Relaxed structures: Zn0.6875Cd0.3125S0.375Se0.4375Te0.1875/Zn0.5Cd0.5Se on GaAs(001)

Each layer is strained to the substrate's lattice, and an alloy is one quasirandom cell.

Bulk Zn0.6875Cd0.3125S0.375Se0.4375Te0.1875, strained in its (001) plane (5 Cd, 6 S, 7 Se, 3 Te and 11 Zn atoms), relaxed in r2SCAN+rVV10:
32
Lattice="7.9917 0 0 0 7.9917 0 0 0 11.8471" pbc="T T T"
Zn 3.984 0.029 0.61
Zn 3.913 3.976 0.567
Zn 0.105 4.071 0.618
Zn 0.018 7.958 0.635
Se 5.988 0.045 2.029
Se 2.023 4.045 2.093
Te 5.993 3.956 2.057
Se 2.018 7.943 2.116
Zn 1.973 2.022 3.452
Zn 6.08 1.906 3.567
Zn 2.079 5.953 3.644
Cd 5.881 6.074 3.786
Se 0.05 2.066 4.953
Te 4.002 2.09 5.092
Se 0.132 5.942 5.117
S 3.828 5.794 5.229
Cd 0.086 0.07 6.6
Cd 3.902 7.84 6.64
Cd 7.95 3.948 6.839
Zn 3.988 4.053 6.851
S 2.099 3.898 8.23
S 5.864 4.038 8.343
Se 1.989 0.1 8.358
Te 6 7.978 8.396
Zn 2.088 2.087 9.706
Zn 5.901 2.175 9.792
Cd 2.003 5.915 9.752
Zn 5.971 5.849 9.871
Se 0.04 2.049 11.086
S 3.954 2.021 11.12
S 4.064 5.987 11.22
S 7.914 5.988 11.183

Bulk Zn0.5Cd0.5Se, strained in its (001) plane (Zn0.5Cd0.5Se), relaxed in r2SCAN+rVV10:
{"group": "C2", "cell": {"a": 11.302, "b": 11.302, "c": 12.342, "beta": 90.0}, "sites": [["Cd", "4c", 0.1245, 0.3689, 0.6303], ["Cd", "4c", 0.1249, 0.8809, 0.6308], ["Cd", "4c", 0.1311, 0.6254, 0.8804], ["Cd", "4c", 0.1316, 0.6249, 0.3696], ["Se", "2a", 0, 0.2496, 0], ["Se", "2a", 0, 0.7638, 0], ["Se", "2b", 0, 0.2346, 0.5], ["Se", "2b", 0, 0.7496, 0.5], ["Se", "4c", 0.007, 0.4935, 0.2384], ["Se", "4c", 0.0072, 0.0075, 0.2385], ["Se", "4c", 0.2353, 0.2509, 0.2495], ["Se", "4c", 0.2427, 0.9924, 0.9898], ["Se", "4c", 0.243, 0.0065, 0.4883], ["Se", "4c", 0.2499, 0.2503, 0.7723], ["Zn", "4c", 0.1201, 0.1248, 0.3694], ["Zn", "4c", 0.1206, 0.125, 0.8806], ["Zn", "4c", 0.1247, 0.3703, 0.1198], ["Zn", "4c", 0.1249, 0.8799, 0.1193]]}

A superlattice of the two layers (18 Cd, 7 S, 36 Se, 5 Te and 30 Zn atoms), relaxed in r2SCAN:
96
Lattice="7.9917 0 0 0 7.9917 0 0 0 36.2602" pbc="T T T"
Zn 3.893 3.964 0.525
Zn 0.15 4.002 0.56
Zn 3.967 0.028 0.719
Zn 0.076 7.991 0.748
Te 6.008 3.965 1.984
Se 6.006 0.026 2.077
Se 2.03 3.998 2.104
Se 2.037 7.95 2.239
Zn 1.974 2.031 3.543
Zn 6.077 1.937 3.55
Zn 2.079 5.905 3.668
Cd 5.898 6.027 3.799
Se 0.022 2.078 4.989
Te 4.029 2.103 5.124
S 3.84 5.789 5.244
Se 0.136 5.933 5.15
Cd 0.071 0.07 6.628
Cd 3.904 7.841 6.656
Cd 7.945 3.952 6.879
Zn 3.989 4.058 6.875
S 2.103 3.907 8.252
Se 1.989 0.109 8.383
S 5.855 4.043 8.365
Te 5.987 7.978 8.434
Zn 2.092 2.102 9.733
Zn 5.891 2.187 9.815
Cd 2.02 5.92 9.78
Zn 5.96 5.842 9.896
Se 0.032 2.077 11.093
S 3.951 2.05 11.161
S 7.909 5.966 11.187
S 4.066 5.964 11.271
Zn 7.985 7.961 12.428
Zn 3.978 0.035 12.459
Zn 3.909 3.973 12.521
Zn 0.089 4.077 12.511
Se 5.998 0.064 13.843
Se 1.973 7.947 13.898
Te 6.012 3.952 14.006
Se 1.982 4.052 14.026
Zn 1.899 1.962 15.296
Zn 6.131 1.855 15.465
Zn 2.027 6.042 15.499
Cd 5.914 6.146 15.646
Se 0.069 1.861 16.932
Te 3.964 1.964 16.854
S 3.81 6.024 16.995
Se 0.124 6.107 17.065
Cd 0.033 3.943 18.531
Zn 0.073 0.025 18.566
Cd 3.916 4.077 18.607
Cd 3.903 7.911 18.682
Se 6.122 0.08 20.055
Se 5.994 3.919 20.183
Se 1.953 4.008 20.339
Se 1.839 7.981 20.26
Zn 6.028 1.961 21.62
Zn 1.964 1.974 21.68
Zn 1.921 6.017 21.716
Cd 6.061 6.038 21.703
Se 4.008 1.88 23.006
Se 7.979 1.993 23.134
Se 3.882 6.095 23.145
Se 0.11 5.979 23.325
Zn 0.032 0.046 24.63
Zn 3.958 0.035 24.606
Zn 0.029 3.926 24.645
Cd 3.946 3.942 24.624
Se 5.987 0.008 25.96
Se 2 0.122 26.089
Se 6.096 3.995 26.099
Se 1.877 3.884 26.232
Zn 1.967 1.959 27.709
Cd 6.059 1.953 27.718
Cd 1.957 6.047 27.706
Cd 6.057 6.048 27.709
Se 3.897 1.999 29.169
Se 0.131 1.87 29.326
Se 4.009 5.978 29.316
Se 0.008 6.1 29.47
Zn 0.041 0.034 30.945
Cd 3.98 0.045 30.907
Cd 0.051 3.939 30.933
Cd 3.953 3.934 30.935
Se 6.103 0.14 32.427
Se 1.918 0.012 32.515
Se 5.998 3.868 32.558
Se 2.005 4 32.681
Zn 1.982 1.949 34
Cd 6.017 6.039 33.993
Zn 2.009 6.061 33.991
Zn 6.03 1.964 34.059
Se 3.975 1.932 35.421
Se 0.046 1.949 35.486
Se 0.136 6.05 35.531
Se 3.896 6.05 35.52
